Relaxed crystal structures

BN2 (Pa-3), relaxed in r2SCAN:
{"group": "Pa-3", "cell": {"a": 4.132}, "sites": [["B", "4a", 0, 0, 0], ["N", "8c", 0.4082, 0.4082, 0.4082]]}

IrN2 (Pa-3), relaxed in r2SCAN:
{"group": "Pa-3", "cell": {"a": 4.816}, "sites": [["Ir", "4a", 0, 0, 0], ["N", "8c", 0.4172, 0.4172, 0.4172]]}

CoN2 (Pa-3), relaxed in r2SCAN:
{"group": "Pa-3", "cell": {"a": 4.526}, "sites": [["Co", "4a", 0, 0, 0], ["N", "8c", 0.4169, 0.4169, 0.4169]]}

CoN2 (Pa-3), relaxed in PBEsol:
{"group": "Pa-3", "cell": {"a": 4.496}, "sites": [["Co", "4a", 0, 0, 0], ["N", "8c", 0.4158, 0.4158, 0.4158]]}

OsN2 (R-3), relaxed in r2SCAN:
{"group": "R-3", "cell": {"a": 6.572, "c": 18.075}, "sites": [["Os", "6c", 0, 0, 0.2489], ["Os", "18f", 0.0013, 0.4963, 0.7508], ["N", "6c", 0, 0, 0.0386], ["N", "6c", 0, 0, 0.4596], ["N", "18f", 0.0484, 0.7756, 0.8213], ["N", "18f", 0.0489, 0.7757, 0.323]]}

FeN2 (Pa-3), relaxed in r2SCAN:
{"group": "Pa-3", "cell": {"a": 4.599}, "sites": [["Fe", "4a", 0, 0, 0], ["N", "8c", 0.4156, 0.4156, 0.4156]]}

MnN2 (Pa-3), relaxed in r2SCAN:
{"group": "Pa-3", "cell": {"a": 4.686}, "sites": [["Mn", "4a", 0, 0, 0], ["N", "8c", 0.415, 0.415, 0.415]]}

MnN2 (Pa-3), no spin, relaxed in r2SCAN:
{"group": "Pa-3", "cell": {"a": 4.595}, "sites": [["Mn", "4a", 0, 0, 0], ["N", "8c", 0.4158, 0.4158, 0.4158]]}
